Relaxed structures from a DFT study of P on O's site in InGaZnO4 (P2/m)

They can include metastable forms and reference structures, such as a clean host or a free molecule. Learned potentials proposed many of the starting structures, and made any amorphous part.

A periodic cell (Ga24In24O95PZn24, charge +7), relaxed in HSE06:
168
Lattice="-6.6269 -7.6318 8.5523 -6.6422 7.5823 -8.6074 -3.3892 -9.5682 -8.6349" pbc="T T T"
O -9.808 -2.048 -15.185
Ga -8.358 -2.949 -14.476
O -9.965 -0.148 -12.911
O -11.615 -2.907 -12.793
O -6.698 -5.735 -12.714
O -8.325 -2.943 -12.674
O -8.41 2.706 -12.717
O -9.949 -5.715 -12.644
In -11.68 -4.784 -11.754
In -10.021 -1.972 -11.75
In -8.388 0.839 -11.682
In -8.323 -4.834 -11.571
In -6.682 -1.98 -11.506
O -11.731 -6.679 -10.697
O -8.436 -1.05 -10.655
O -10.029 -3.834 -10.604
O -8.337 -6.684 -10.475
O -6.738 -3.874 -10.532
O -6.754 1.812 -10.505
Ga -10.017 -3.864 -8.783
Zn -8.348 -0.994 -8.755
O -13.338 -7.846 -8.657
Ga -14.95 -6.776 -8.675
Zn -11.645 -6.708 -8.708
Zn -13.296 -3.874 -8.694
Ga -6.751 -9.57 -8.583
Zn -5.065 -6.698 -8.628
Zn -6.692 -3.851 -8.566
Ga -6.673 1.83 -8.577
O -6.672 3.752 -8.589
Ga -8.392 -6.721 -8.531
Ga -5.019 -0.987 -8.485
O -9.984 -7.665 -8.353
O -6.777 -7.691 -8.352
Ga -13.092 -9.572 -8.262
O -8.496 -4.785 -8.268
O -4.967 -4.768 -8.27
O -10.102 -2.003 -8.293
O -11.514 -4.74 -8.175
O -6.711 -1.865 -8.164
O -8.295 0.873 -8.204
O -14.937 -6.854 -6.588
O -13.415 -9.708 -6.453
O -6.739 -9.635 -6.48
O -6.667 1.905 -6.506
O -8.293 4.674 -6.524
O -11.625 -6.73 -6.387
O -8.432 -6.745 -6.438
O -4.919 -6.72 -6.372
O -13.28 -3.874 -6.389
O -6.594 -3.85 -6.351
O -3.377 -3.87 -6.442
O -5.06 -0.979 -6.403
O -9.923 1.954 -6.355
O -9.967 -9.543 -6.326
Zn -9.997 -1.95 -6.301
O -4.887 4.813 -6.326
Ga -8.356 -10.522 -6.16
Zn -5.012 -10.535 -6.159
Ga -3.301 -7.691 -6.238
Ga -11.699 -4.844 -6.162
Ga -4.959 -4.826 -6.177
Ga -6.613 -1.98 -6.158
Ga -8.308 1.03 -6.211
Ga -10.005 -7.684 -6.083
Zn -6.683 -7.679 -6.106
Zn -8.292 -4.824 -6.082
Zn -3.333 -1.926 -6.03
Zn -4.984 0.953 -5.99
Zn -11.568 -10.568 -5.891
Zn -13.3 -7.657 -5.935
O -11.679 -1.06 -5.864
O -8.322 -0.952 -5.895
Zn -6.674 3.768 -5.924
O -10.092 -3.83 -5.764
O -6.703 -13.222 -4.289
O -8.272 1.208 -4.259
O -8.373 -10.524 -4.217
O -10.022 -7.664 -4.15
O -11.908 -4.981 -4.182
O -4.969 -4.841 -4.238
O -6.571 -2.079 -4.19
O -6.665 -7.665 -4.127
O -10.013 -13.304 -4.01
O -11.665 -10.524 -3.986
O -13.31 -7.761 -4.027
O -8.148 -4.82 -4.035
O -3.348 -1.92 -4.049
O -4.982 0.975 -4.008
In -12.022 -0.774 -3.765
In -10.052 -4.246 -3.587
In -7.998 -0.741 -3.639
In -6.692 -9.588 -3.192
In -4.987 -6.74 -3.207
In -9.957 2.08 -3.222
In -13.475 -3.987 -3.134
In -6.52 -3.95 -3.064
In -3.364 -3.864 -3.089
In -8.347 -12.36 -3.032
In -9.987 -9.572 -3.022
In -11.705 -6.822 -2.957
In -8.284 -6.782 -3.015
In -4.942 -0.965 -3.006
In -1.755 -0.974 -3.003
In -3.308 1.895 -3.023
In -11.661 -12.415 -2.95
In -6.589 1.981 -2.943
O -9.968 -0.563 -2.772
O -11.238 -2.671 -2.605
O -11.719 -14.365 -2.055
O -6.649 -11.433 -2.064
O -5 -8.625 -2.056
O -10.016 -5.767 -2.143
O -3.407 -5.814 -2.077
O -5.013 -2.906 -2.064
O -6.712 -0.029 -2.15
O -8.3 -14.312 -1.994
O -8.302 -8.674 -2.046
O -6.598 -5.822 -1.957
O -9.978 -11.452 -1.911
O -11.668 -8.675 -1.869
O -1.703 -2.904 -1.946
O -8.854 -2.6 -1.943
P -10.159 -1.825 -1.889
O -3.325 0.015 -1.899
O -10.79 -1.345 -0.556
Ga -5.031 -8.587 -0.231
Zn -0.168 0.083 -0.161
Zn -8.319 -8.621 -0.061
Zn -9.952 -5.782 -0.14
Zn -3.355 -5.734 -0.116
O -6.765 -3.857 -0.052
Zn -5.008 -2.875 -0.07
Zn -6.574 0.003 -0.142
Ga -9.977 -11.476 0.019
Ga -6.695 -5.758 -0.024
Ga -1.689 -2.886 -0.012
O -11.671 -6.729 0.141
O -9.932 -15.272 0.202
O -8.351 -12.478 0.164
O -10.034 -9.591 0.232
O -8.22 -1.035 0.196
O -1.733 -0.994 0.174
O -5.059 -6.803 0.286
O -8.279 -6.683 0.27
O -9.866 -3.864 0.314
O -3.289 -3.803 0.29
Zn -11.618 -3.142 0.265
Ga -8.278 -2.913 0.292
O -4.945 -0.938 0.288
O -6.504 -9.488 0.402
O -6.723 -5.683 2.076
O -8.24 -8.546 2.237
O -8.311 -2.913 2.228
O -4.961 -2.831 2.203
O -9.891 -5.705 2.317
Ga -6.696 -9.594 2.399
Zn -4.995 -6.579 2.401
Ga -3.314 -3.748 2.397
Zn -8.338 -12.476 2.459
Ga -8.281 -6.674 2.466
Ga -9.896 -3.87 2.599
Zn -6.574 -3.84 2.706
O -6.872 -9.713 4.385
O -8.237 -6.695 4.418
O -4.99 -6.382 4.435
In -6.654 -5.636 5.603
O -6.589 -7.686 6.456

A periodic cell (Ga24In24O95PZn24, charge +6, net moment 1 μB), relaxed in HSE06:
168
Lattice="-6.6269 -7.6318 8.5523 -6.6422 7.5823 -8.6074 -3.3892 -9.5682 -8.6349" pbc="T T T"
O -9.821 -2.046 -15.167
Ga -8.371 -2.946 -14.452
O -9.957 -0.15 -12.901
O -11.611 -2.914 -12.783
O -6.708 -5.744 -12.725
O -8.389 2.713 -12.716
O -9.967 -5.747 -12.634
O -8.328 -2.945 -12.65
In -11.681 -4.8 -11.746
In -10.015 -1.976 -11.73
In -8.373 0.847 -11.669
In -8.332 -4.855 -11.57
In -6.667 -1.966 -11.505
O -11.737 -6.711 -10.711
O -6.729 -3.882 -10.555
O -10.031 -3.845 -10.596
O -8.423 -1.045 -10.644
O -8.358 -6.721 -10.498
O -6.729 1.833 -10.519
Ga -10.013 -3.871 -8.766
Ga -14.956 -6.773 -8.682
Zn -11.639 -6.715 -8.724
Zn -5.056 -6.716 -8.651
Zn -13.292 -3.878 -8.701
Zn -8.337 -1.001 -8.732
Ga -6.757 -9.58 -8.603
O -13.34 -7.811 -8.619
Ga -8.393 -6.744 -8.558
Zn -6.674 -3.865 -8.593
Ga -6.668 1.833 -8.591
O -6.695 3.746 -8.58
Ga -4.993 -0.978 -8.52
O -9.988 -7.686 -8.364
O -6.77 -7.703 -8.376
O -8.479 -4.808 -8.31
O -4.947 -4.786 -8.291
O -10.096 -2.008 -8.289
Ga -13.113 -9.53 -8.196
O -11.523 -4.761 -8.206
O -6.67 -1.877 -8.218
O -8.285 0.889 -8.236
O -14.952 -6.841 -6.58
O -6.735 -9.641 -6.492
O -8.419 -6.761 -6.465
O -3.367 -3.866 -6.463
O -6.664 1.901 -6.505
O -8.304 4.675 -6.523
O -13.438 -9.671 -6.391
O -11.621 -6.733 -6.374
O -4.916 -6.729 -6.386
O -13.274 -3.878 -6.408
O -6.574 -3.856 -6.387
O -5.032 -0.978 -6.446
O -9.915 1.949 -6.38
O -9.945 -9.534 -6.287
Zn -9.97 -1.964 -6.259
O -4.921 4.815 -6.279
Ga -8.352 -10.521 -6.163
Zn -5.013 -10.536 -6.152
Ga -3.302 -7.696 -6.231
Ga -11.688 -4.849 -6.176
Ga -4.944 -4.833 -6.205
Ga -6.588 -1.977 -6.203
Ga -8.299 1.012 -6.223
Ga -9.996 -7.681 -6.088
Zn -6.678 -7.687 -6.113
Zn -8.274 -4.838 -6.12
Zn -3.322 -1.927 -6.042
O -8.268 -0.95 -6.029
Zn -4.982 0.943 -6.003
Zn -11.562 -10.562 -5.914
Zn -13.31 -7.632 -5.918
O -10.066 -3.883 -5.891
O -11.675 -1.063 -5.887
Zn -6.692 3.761 -5.913
O -6.7 -13.25 -4.289
O -4.935 -4.854 -4.265
O -8.308 1.113 -4.268
O -8.356 -10.53 -4.217
O -10.006 -7.646 -4.154
O -11.851 -4.902 -4.187
O -6.532 -2.072 -4.244
O -6.655 -7.662 -4.131
O -8.126 -4.828 -4.078
O -3.344 -1.924 -4.062
O -10.006 -13.32 -4.027
O -11.661 -10.517 -3.998
O -13.291 -7.73 -4.012
O -4.992 0.959 -4.019
In -11.972 -0.807 -3.759
In -8.134 -0.888 -3.674
In -9.995 -4.067 -3.633
In -6.688 -9.583 -3.189
In -4.98 -6.741 -3.204
In -9.957 2.041 -3.22
In -13.451 -3.97 -3.135
In -6.497 -3.95 -3.139
In -3.35 -3.861 -3.093
In -11.661 -12.422 -2.985
In -8.344 -12.374 -3.046
In -9.978 -9.564 -3.045
In -11.663 -6.761 -2.984
In -8.288 -6.748 -3.033
In -4.973 -0.977 -3.039
In -1.751 -0.973 -3.015
In -6.625 1.914 -2.976
In -3.317 1.884 -3.044
O -11.315 -2.604 -2.451
O -10.029 -0.462 -2.533
O -9.992 -5.664 -2.185
O -6.777 -0.102 -2.194
O -11.72 -14.373 -2.076
O -6.651 -11.439 -2.071
O -8.298 -8.651 -2.064
O -4.995 -8.623 -2.05
O -3.4 -5.807 -2.08
O -5.019 -2.919 -2.081
O -8.302 -14.326 -2.003
O -6.588 -5.798 -1.971
O -1.699 -2.901 -1.953
O -9.975 -11.455 -1.937
O -11.638 -8.639 -1.899
O -3.342 -0.001 -1.917
O -8.953 -2.552 -1.686
P -10.249 -1.756 -1.722
O -10.885 -1.305 -0.373
Ga -5.017 -8.591 -0.22
Zn -9.95 -5.757 -0.191
Zn -6.597 -0.012 -0.2
Zn -0.152 0.068 -0.176
Zn -8.307 -8.611 -0.078
Zn -3.353 -5.729 -0.116
Zn -5.027 -2.873 -0.085
Ga -9.968 -11.477 -0.008
Ga -6.699 -5.744 -0.037
O -6.787 -3.844 -0.022
Ga -1.701 -2.884 -0.018
O -8.349 -12.479 0.146
O -11.659 -6.715 0.12
O -9.924 -15.286 0.197
O -10.015 -9.594 0.197
O -8.288 -6.669 0.245
O -1.732 -0.994 0.163
O -5.061 -6.798 0.273
O -3.303 -3.793 0.28
Zn -11.654 -3.147 0.32
Ga -8.315 -2.894 0.292
O -8.231 -0.989 0.326
O -4.961 -0.934 0.278
O -6.502 -9.489 0.387
O -9.902 -3.886 0.442
O -6.722 -5.696 2.068
O -8.233 -8.55 2.217
O -8.311 -2.915 2.243
O -4.958 -2.83 2.205
Ga -6.686 -9.596 2.39
Zn -4.991 -6.591 2.393
O -9.889 -5.737 2.36
Ga -3.318 -3.756 2.397
Zn -8.334 -12.468 2.461
Ga -8.279 -6.682 2.464
Ga -9.902 -3.888 2.577
Zn -6.581 -3.842 2.681
O -6.86 -9.707 4.371
O -8.236 -6.705 4.414
O -4.984 -6.408 4.421
In -6.651 -5.654 5.585
O -6.592 -7.69 6.439

A periodic cell (Ga24In24O95PZn24, charge +7), relaxed in HSE06:
168
Lattice="-6.6269 -7.6318 8.5523 -6.6422 7.5823 -8.6074 -3.3892 -9.5682 -8.6349" pbc="T T T"
O -9.941 -1.981 -14.906
Ga -8.368 -2.984 -14.742
O -9.991 -0.067 -12.866
O -8.289 -2.961 -12.843
O -6.711 -5.792 -12.653
O -9.986 -5.699 -12.736
O -8.336 2.762 -12.671
In -9.998 -1.975 -11.917
In -11.711 -4.771 -11.813
In -8.353 -4.797 -11.658
In -8.361 0.863 -11.699
In -6.7 -1.99 -11.625
O -11.718 -6.683 -10.697
O -10.036 -3.817 -10.686
O -8.426 -1.072 -10.725
O -6.754 -3.875 -10.599
O -8.393 -6.684 -10.522
O -6.723 1.817 -10.521
Ga -10.007 -3.853 -8.86
Zn -8.3 -0.982 -8.823
Zn -11.671 -6.652 -8.674
Ga -6.74 -9.585 -8.631
Ga -8.404 -6.692 -8.565
Zn -5.057 -6.744 -8.622
Zn -6.696 -3.893 -8.644
Zn -13.273 -3.846 -8.638
Ga -4.993 -0.958 -8.564
Ga -6.635 1.88 -8.613
Ga -8.315 4.703 -8.602
O -6.636 3.781 -8.503
Zn -9.792 -9.501 -8.414
Ga -13.687 -9.367 -8.394
O -6.82 -7.704 -8.39
O -13.417 -7.582 -8.399
O -10.006 -7.639 -8.381
O -10.059 -2.002 -8.351
O -8.497 -4.784 -8.319
O -4.975 -4.785 -8.277
O -8.275 0.91 -8.263
O -11.48 -4.708 -8.182
O -6.653 -1.898 -8.249
O -13.321 -9.674 -6.571
O -6.908 -9.675 -6.568
O -15.044 -6.752 -6.503
O -4.992 -0.963 -6.482
O -6.659 1.88 -6.474
O -8.328 4.675 -6.491
O -9.973 -9.608 -6.413
O -11.591 -6.691 -6.373
O -8.455 -6.729 -6.445
O -4.986 -6.741 -6.391
O -13.253 -3.85 -6.407
O -6.618 -3.898 -6.364
O -3.408 -3.84 -6.446
Zn -10.02 -1.983 -6.373
O -4.844 4.728 -6.368
Ga -6.482 -2.046 -6.314
Ga -8.325 1.083 -6.318
O -9.965 1.94 -6.347
Zn -5.076 -10.513 -6.181
Ga -3.352 -7.675 -6.191
Ga -4.969 -4.856 -6.201
Ga -10.019 -7.658 -6.053
Zn -6.731 -7.699 -6.113
Ga -11.657 -4.804 -6.114
O -8.272 -0.969 -6.143
Zn -6.605 3.818 -6.096
Zn -13.331 -7.601 -6.043
Zn -8.358 -4.8 -6.045
Zn -3.314 -1.913 -5.994
Zn -5.002 0.926 -5.96
Zn -11.68 -10.559 -5.895
Ga -8.382 -10.56 -5.917
O -11.621 -1.102 -5.764
O -10.071 -3.795 -5.738
O -6.756 -13.278 -4.266
O -4.938 -4.87 -4.27
O -6.341 -2.065 -4.322
O -8.309 1.132 -4.278
O -5.075 -10.472 -4.195
O -10.003 -7.754 -4.173
O -11.85 -4.972 -4.188
O -8.392 -10.537 -4.089
O -13.312 -7.752 -4.112
O -6.694 -7.679 -4.133
In -7.877 -0.819 -4.124
O -9.981 -13.359 -4.002
O -11.626 -10.564 -4.007
O -8.238 -4.737 -3.98
O -3.334 -1.939 -4.022
O -11.481 0.938 -3.987
O -5.164 0.817 -3.872
In -11.881 -1.021 -3.466
In -10.107 -4.07 -3.357
In -4.994 -6.744 -3.188
In -6.508 -3.966 -3.193
In -6.689 -9.567 -3.086
In -11.708 -6.812 -3.056
In -13.371 -3.924 -3.062
In -3.316 -3.885 -3.077
In -1.711 -0.968 -3.067
In -9.954 2.038 -3.119
In -8.305 -6.763 -3.046
In -3.323 1.888 -2.968
In -6.647 2.055 -3.028
In -11.652 -12.448 -2.942
In -8.354 -12.405 -2.932
In -10.007 -9.574 -2.92
In -4.857 -1.05 -2.843
O -8.639 -2.1 -2.542
O -11.469 -2.779 -2.432
O -10.02 -5.833 -2.18
O -4.968 -8.641 -2.079
O -3.397 -5.806 -2.074
O -5.053 -3.006 -2.082
O -11.695 -14.38 -2.044
O -6.643 -11.457 -2.027
O -8.301 -8.639 -2.005
O -6.601 -5.829 -1.976
O -7.179 -0.178 -2.009
O -8.332 -14.337 -1.947
O -10.01 -11.477 -1.899
O -11.701 -8.658 -1.933
O -1.7 -2.882 -1.912
O -3.224 0.046 -1.947
O -9.665 -0.032 -1.584
P -8.435 -0.944 -1.547
Ga -4.986 -8.602 -0.258
Zn -11.563 -2.878 -0.297
O -4.942 -0.957 -0.285
Zn -9.982 -5.791 -0.184
Zn -3.366 -5.726 -0.129
O -9.885 -3.833 -0.125
Zn -4.999 -2.912 -0.073
O -8.198 -1.366 -0.091
Zn -0.081 -0.009 -0.135
Ga -8.412 -14.241 0.001
Ga -10.006 -11.444 0.038
Zn -8.293 -8.597 -0.011
Ga -6.631 -5.84 -0.043
O -10.025 -9.568 0.148
O -11.674 -6.722 0.127
O -6.7 -3.958 0.064
O -9.936 -15.303 0.246
O -8.375 -12.39 0.155
O -1.745 -0.981 0.238
O -5.027 -6.831 0.292
O -8.272 -6.632 0.321
O -3.292 -3.803 0.316
O -11.656 -0.987 0.257
O -6.466 -9.45 0.42
Ga -8.304 -3.23 0.394
O -8.237 -8.544 2.223
O -6.66 -5.749 2.175
O -8.385 -2.969 2.233
O -4.985 -2.777 2.176
O -9.937 -5.684 2.29
Ga -6.652 -9.561 2.449
Ga -3.329 -3.756 2.408
Zn -8.334 -12.397 2.526
Ga -8.288 -6.66 2.459
Zn -4.976 -6.689 2.547
Ga -9.997 -3.884 2.699
Zn -6.555 -3.885 2.72
O -6.877 -9.685 4.371
O -8.303 -6.654 4.391
In -6.642 -5.714 5.59
O -6.646 -7.681 6.441

A periodic cell (Ga24In24O95PZn24, charge +5), relaxed in HSE06:
168
Lattice="-6.6269 -7.6318 8.5523 -6.6422 7.5823 -8.6074 -3.3892 -9.5682 -8.6349" pbc="T T T"
O -9.912 -1.954 -14.931
Ga -8.342 -2.952 -14.734
O -10.005 -0.041 -12.861
O -11.679 -2.896 -12.778
O -8.295 -2.923 -12.829
O -6.692 -5.797 -12.731
O -10.011 -5.743 -12.747
O -8.359 2.777 -12.668
In -9.999 -1.954 -11.878
In -11.697 -4.79 -11.798
In -8.348 -4.827 -11.732
In -8.372 0.88 -11.684
In -6.699 -1.978 -11.603
O -11.714 -6.735 -10.737
O -10.02 -3.841 -10.703
O -8.432 -1.049 -10.698
O -8.403 -6.702 -10.576
O -6.757 -3.891 -10.628
O -6.732 1.831 -10.51
Ga -10.023 -3.886 -8.876
Zn -8.328 -0.974 -8.775
Zn -11.68 -6.688 -8.726
Zn -6.7 -3.852 -8.659
Ga -6.697 -9.574 -8.629
Ga -8.384 -6.673 -8.627
Zn -5.053 -6.724 -8.642
Ga -5.017 -0.972 -8.557
Ga -6.658 1.884 -8.592
Ga -8.313 4.714 -8.596
O -13.404 -7.65 -8.478
O -6.645 3.784 -8.48
Ga -13.539 -9.454 -8.428
Zn -9.716 -9.414 -8.364
O -6.806 -7.692 -8.42
O -9.983 -7.58 -8.421
O -8.485 -4.781 -8.353
O -10.111 -2.029 -8.411
O -4.995 -4.772 -8.295
O -6.662 -1.885 -8.257
O -8.282 0.929 -8.264
O -11.524 -4.744 -8.248
O -13.298 -9.663 -6.553
O -6.754 -9.588 -6.456
O -15.009 -6.775 -6.522
O -8.436 -6.719 -6.452
O -3.403 -3.867 -6.461
O -6.681 1.885 -6.472
O -8.331 4.703 -6.503
O -11.599 -6.72 -6.389
O -4.971 -6.69 -6.375
O -13.278 -3.86 -6.436
O -6.628 -3.835 -6.363
Zn -10.11 -2.023 -6.437
O -5.042 -0.98 -6.437
O -9.931 -9.519 -6.333
O -8.33 -0.966 -6.286
O -9.936 1.92 -6.325
O -4.877 4.764 -6.301
Zn -5.02 -10.497 -6.155
Ga -3.344 -7.65 -6.193
Ga -11.691 -4.839 -6.163
Ga -4.998 -4.804 -6.184
Ga -6.609 -1.957 -6.236
Ga -8.304 1.009 -6.248
Ga -8.298 -10.541 -6.066
Zn -6.711 -7.648 -6.084
Zn -8.339 -4.794 -6.068
Zn -3.335 -1.932 -6.059
Zn -6.614 3.825 -6.103
Zn -13.32 -7.643 -6.023
Ga -9.996 -7.619 -6.009
Zn -5.003 0.943 -6.023
Zn -11.617 -10.541 -5.906
O -10.097 -3.866 -5.892
O -11.699 -1.086 -5.905
O -6.711 -13.304 -4.264
O -6.708 -1.929 -4.269
O -8.377 -10.529 -4.167
O -11.857 -4.955 -4.222
O -5.005 -4.782 -4.241
In -8.739 -1.187 -4.151
O -8.309 0.927 -4.241
O -13.311 -7.729 -4.083
O -10.009 -7.676 -4.13
O -6.709 -7.615 -4.101
O -3.35 -1.935 -4.08
O -9.989 -13.386 -4.02
O -11.632 -10.543 -4.009
O -8.262 -4.727 -4.011
O -11.513 0.94 -4.022
O -5.089 0.903 -3.976
In -10.126 -3.979 -3.452
In -11.771 -1.08 -3.504
In -5.022 -6.683 -3.182
In -9.93 1.987 -3.188
In -6.702 -9.555 -3.149
In -13.38 -3.914 -3.06
In -6.602 -3.846 -3.135
In -3.353 -3.848 -3.073
In -5.01 -1.025 -3.139
In -6.683 1.951 -3.106
In -11.663 -12.464 -2.995
In -8.35 -12.41 -3.013
In -9.995 -9.573 -2.982
In -11.701 -6.767 -3.021
In -8.324 -6.702 -3.001
In -1.734 -0.977 -3.031
In -3.342 1.872 -2.99
O -11.54 -2.862 -2.338
O -10.036 -5.713 -2.151
O -11.702 -14.402 -2.069
O -6.66 -11.452 -2.069
O -4.998 -8.607 -2.096
O -3.418 -5.772 -2.074
O -5.063 -2.874 -2.095
O -8.311 -14.351 -1.989
O -8.317 -8.628 -2.035
O -6.625 -5.742 -1.955
O -10.004 -11.479 -1.935
O -11.68 -8.643 -1.932
O -1.724 -2.881 -1.916
O -8.182 -2.478 -1.855
O -6.911 -0.246 -1.889
O -3.389 -0.031 -1.941
O -9.419 -0.221 -1.584
P -8.12 -1.028 -1.38
Ga -5.034 -8.605 -0.272
Zn -11.556 -2.886 -0.303
Zn -9.983 -5.753 -0.16
Zn -6.662 -11.441 -0.078
Zn -3.356 -5.733 -0.115
Zn -4.969 -2.894 -0.1
Ga -8.387 -14.284 -0.048
Ga -10.012 -11.469 0.001
Zn -8.318 -8.596 -0.046
Ga -6.639 -5.822 -0.019
O -8.388 -12.427 0.131
O -11.68 -6.724 0.144
O -9.945 -15.289 0.23
O -10.045 -9.585 0.171
O -6.64 -3.949 0.169
O -9.903 -3.814 0.223
O -8.035 -1.163 0.175
O -11.587 -0.984 0.242
O -1.703 -0.964 0.193
O -5.037 -6.826 0.269
O -8.278 -6.638 0.277
O -3.282 -3.81 0.309
Ga -8.242 -3.138 0.347
O -4.856 -0.988 0.296
O -6.52 -9.471 0.367
O -8.266 -8.55 2.199
O -6.686 -5.777 2.18
O -8.329 -2.932 2.234
O -9.919 -5.707 2.284
O -4.939 -2.825 2.267
Ga -6.694 -9.569 2.433
Ga -3.308 -3.775 2.414
Zn -8.34 -12.424 2.521
Ga -8.301 -6.68 2.481
Zn -4.979 -6.687 2.524
Ga -9.969 -3.865 2.571
Zn -6.554 -3.886 2.685
O -6.856 -9.672 4.369
O -8.323 -6.696 4.415
In -6.631 -5.745 5.575
O -6.608 -7.721 6.417
Zn -6.638 -7.638 8.397

A periodic cell (Ga24In24O95PZn24, charge +4, net moment 1 μB), relaxed in HSE06:
168
Lattice="-6.6269 -7.6318 8.5523 -6.6422 7.5823 -8.6074 -3.3892 -9.5682 -8.6349" pbc="T T T"
O -9.957 -1.956 -14.872
Ga -8.351 -2.925 -14.753
O -13.309 -5.834 -12.858
O -8.309 -2.949 -12.778
O -10.021 -5.783 -12.69
O -11.678 -2.92 -12.677
O -8.345 2.854 -12.63
In -11.689 -4.844 -11.695
In -8.432 -4.831 -11.656
In -10.026 -1.969 -11.692
In -6.72 -1.884 -11.651
In -8.348 0.927 -11.655
O -11.693 -6.763 -10.703
O -8.401 -1.003 -10.681
O -8.326 -6.759 -10.59
O -10.049 -3.863 -10.569
O -5.057 -4.682 -8.776
Ga -13.378 -9.611 -8.668
Zn -11.673 -6.733 -8.72
Zn -13.294 -3.87 -8.724
Zn -8.359 -0.99 -8.7
Ga -14.964 -6.773 -8.649
Ga -8.358 -6.751 -8.643
O -8.408 -4.856 -8.553
Ga -10.041 -3.87 -8.63
Zn -9.979 1.842 -8.632
Ga -6.677 1.853 -8.6
Ga -8.31 4.716 -8.559
O -13.376 -7.736 -8.466
O -6.758 -7.742 -8.474
Zn -6.851 -3.784 -8.482
Zn -5.023 -6.98 -8.365
O -10.053 -1.999 -8.398
O -6.626 -1.917 -8.404
O -6.706 3.729 -8.395
O -9.958 -7.657 -8.333
O -11.623 -4.797 -8.319
O -8.265 0.92 -8.284
O -13.41 -9.595 -6.522
O -8.344 -6.716 -6.526
O -10.003 -3.92 -6.49
O -3.505 -3.919 -6.45
O -11.69 -1.05 -6.471
O -5.045 -1.067 -6.486
O -6.746 -9.579 -6.43
O -14.998 -6.768 -6.425
O -11.597 -6.685 -6.391
O -4.96 -6.608 -6.379
O -6.554 -3.856 -6.414
O -6.693 1.841 -6.448
O -9.904 1.882 -6.37
O -8.338 4.71 -6.45
Zn -11.663 -10.404 -6.296
O -9.921 -9.505 -6.34
O -13.243 -3.823 -6.335
O -8.227 -0.991 -6.349
O -4.954 4.767 -6.337
Ga -8.337 -10.512 -6.176
Ga -9.971 -7.616 -6.217
Ga -11.635 -4.805 -6.179
Ga -8.288 0.907 -6.171
Zn -5.039 -10.514 -6.053
Zn -13.294 -7.676 -6.077
Ga -3.291 -7.665 -6.066
Zn -9.972 -1.967 -6.107
Ga -6.636 -1.934 -6.092
Zn -5.024 0.882 -6.094
Zn -6.714 -7.675 -5.977
Zn -8.342 -4.826 -6.017
Zn -3.35 -1.9 -5.961
Zn -6.656 3.769 -6.04
Ga -5.029 -4.811 -5.859
O -9.965 -7.561 -4.27
O -9.97 -13.414 -4.166
O -8.423 -10.563 -4.194
O -11.666 -10.324 -4.207
O -3.402 -7.621 -4.16
O -11.65 -4.802 -4.236
O -6.64 -1.994 -4.194
O -13.296 -1.94 -4.191
O -8.31 0.901 -4.224
O -3.492 3.677 -4.201
In -11.812 -12.366 -4.114
O -13.292 -7.636 -4.093
O -8.264 -4.78 -4.077
O -9.953 -1.945 -4.123
O -11.55 0.894 -4.1
O -5.033 0.862 -4.104
O -6.637 -7.622 -4.034
O -5.011 -4.803 -4.046
O -3.325 -1.936 -4.012
In -9.992 -9.433 -3.266
In -8.281 -12.488 -3.206
In -9.994 -3.856 -3.152
In -6.686 -9.571 -3.061
In -11.652 -6.678 -3.108
In -8.317 -6.679 -3.06
In -13.295 -3.853 -3.09
In -11.612 -1.016 -3.089
In -8.317 -0.988 -3.15
In -9.925 1.839 -3.063
In -3.436 1.811 -3.132
In -6.671 1.856 -3.1
In -6.665 -3.846 -3.002
In -5.013 -1.008 -3.039
In -1.665 -0.957 -3.027
In -5.012 -6.723 -2.926
In -3.319 -3.813 -2.922
O -6.753 -11.502 -2.1
O -8.388 -8.637 -2.124
O -10 -5.747 -2.099
O -11.63 -2.924 -2.097
O -6.693 -0.061 -2.084
O -8.331 -14.335 -1.995
O -11.596 -8.649 -2.017
O -13.295 -5.76 -1.986
O -3.359 -5.748 -2.007
O -8.329 -2.881 -2.011
O -5.039 -2.889 -2.005
O -9.94 -0.069 -1.959
O -5.033 -8.635 -1.919
O -6.686 -5.731 -1.897
O -1.657 -2.838 -1.894
O -3.329 -0.001 -1.948
O -11.311 -14.163 -1.78
P -11.332 -12.599 -1.751
O -9.951 -11.83 -1.765
Ga -8.324 -2.889 -0.16
Ga -11.635 -8.643 -0.072
Zn -8.308 -8.592 -0.142
Zn -9.98 -5.784 -0.135
Zn -11.643 -2.907 -0.13
Zn -13.258 -0.083 -0.116
Zn -6.627 -0.013 -0.127
Ga -5.036 -8.618 0.026
Ga -6.685 -5.77 0.029
Zn -4.987 -2.874 -0.037
Ga -3.338 -0.049 0.001
O -10.001 -9.608 0.141
O -11.689 -6.77 0.146
Ga -9.837 -11.423 0.225
O -5.071 -6.729 0.187
O -8.351 -1.054 0.238
O -1.72 -0.97 0.224
O -8.329 -12.481 0.28
O -6.654 -9.529 0.3
O -8.287 -6.688 0.306
O -9.871 -3.81 0.315
O -6.765 -3.847 0.265
O -3.282 -3.786 0.318
O -11.569 -0.984 0.281
O -4.941 -0.934 0.327
O -9.877 -15.319 0.354
O -9.927 -5.76 2.238
O -6.691 -5.798 2.155
O -8.271 -8.561 2.326
Ga -10.036 -3.896 2.294
O -4.896 -2.826 2.281
Zn -6.569 -3.865 2.411
Ga -3.278 -3.82 2.442
O -8.403 -2.906 2.427
Ga -6.648 -9.535 2.475
Ga -8.303 -6.689 2.45
Zn -4.956 -6.706 2.526
Zn -8.264 -12.443 2.576
O -8.308 -6.575 4.459
In -6.541 -5.757 5.47
O -6.652 -7.61 6.511
